Relaxed structures from a DFT study of the aqueous cleavage of the Si-N bond of Si(OH)3-NHSi(OH)3 (a cluster model of silicon nitride) by acid hydrolysis with H3O⁺; 3 further explicit waters

They can include metastable forms and fragments. Learned potentials proposed many of the starting structures.

The reactants' complex (16 H, 1 N, 10 O and 2 Si atoms, charge +1, singlet), relaxed in B3LYP-D4 in a continuum of water:
29
pbc="F F F"
O 2.772 0.947 1.232
Si 1.174 1.084 1.373
O 0.759 2.617 1.699
O 0.568 -0.043 2.354
N 0.396 0.863 -0.264
Si 0.486 -0.719 -1.209
O 2.023 -1.006 -1.589
O -0.135 -1.849 -0.24
O -0.292 -0.444 -2.593
O -1.854 -0.956 1.639
O -2.933 0.088 -2.525
O 3.776 -1.431 0.435
O -2.42 1.107 -0.013
H 3.194 0.072 1.031
H 1.016 3.04 2.533
H -0.369 -0.359 2.265
H -0.63 1.087 -0.162
H 2.687 -1.247 -0.895
H -0.848 -1.659 0.422
H -1.273 -0.281 -2.604
H -2.533 -1.429 2.144
H 0.75 1.609 -0.883
H -2.298 -0.218 1.153
H -3.523 -0.681 -2.583
H -3.228 0.689 -3.228
H 4.719 -1.453 0.205
H 3.627 -2.205 1.003
H -2.758 0.828 -0.896
H -2.854 1.948 0.196

The products' complex (16 H, 1 N, 10 O and 2 Si atoms, charge +1, singlet), relaxed in B3LYP-D4 in a continuum of water:
29
pbc="F F F"
O 0.955 -2.233 0.882
Si 0.229 -1.251 1.92
O 0.383 -1.882 3.401
O 0.62 0.315 1.858
N -1.557 -1.288 1.526
Si 1.221 1.472 -1.674
O 1.47 0.223 -2.676
O -0.364 1.618 -1.316
O 1.847 2.742 -2.489
O -1.858 -0.682 -1.195
O -1.177 2.378 1.085
O 0.393 -2.072 -1.701
O 1.958 1.287 -0.202
H 0.783 -2.203 -0.104
H 0.33 -1.327 4.194
H 1.191 0.669 1.118
H -1.972 -2.215 1.691
H 1.14 -0.667 -2.392
H -0.652 1.999 -0.435
H 1.829 3.62 -2.08
H -2.72 -0.657 -1.637
H -1.437 0.2 -1.339
H -1.746 -1.047 0.518
H -0.909 3.262 1.38
H -2.102 -0.623 2.092
H -0.541 -1.746 -1.659
H 0.382 -2.894 -2.215
H -0.625 1.756 1.6
H 2.926 1.247 -0.15

An intermediate (16 H, 1 N, 10 O and 2 Si atoms, charge +1, singlet), relaxed in B3LYP-D4 in a continuum of water:
29
pbc="F F F"
O -1.649 -1.192 2.407
Si -2.295 -1.884 1.087
O -3.015 -3.244 1.602
O -3.342 -0.991 0.22
N -0.907 -2.178 -0.012
Si 0.14 -0.61 -0.61
O 1.097 -1.672 -1.442
O 0.484 -0.291 0.973
O -1.259 0 -1.262
O -0.675 2.637 -1.982
O 3.396 1.496 -0.326
O 2.02 1.728 2.022
O 1.113 0.835 -1.269
H -0.815 -0.709 2.199
H -3.665 -3.692 1.039
H -2.885 -0.421 -0.439
H -0.241 -2.829 0.423
H 1.778 -1.282 -2.01
H 1.019 0.489 1.252
H -1.251 0.914 -1.616
H -0.944 3.371 -1.407
H -0.659 2.999 -2.883
H -1.221 -2.662 -0.863
H 3.108 1.607 0.611
H 4.043 0.772 -0.32
H 2.354 1.475 2.898
H 1.609 2.599 2.148
H 2.05 1.074 -0.926
H 0.612 1.661 -1.512
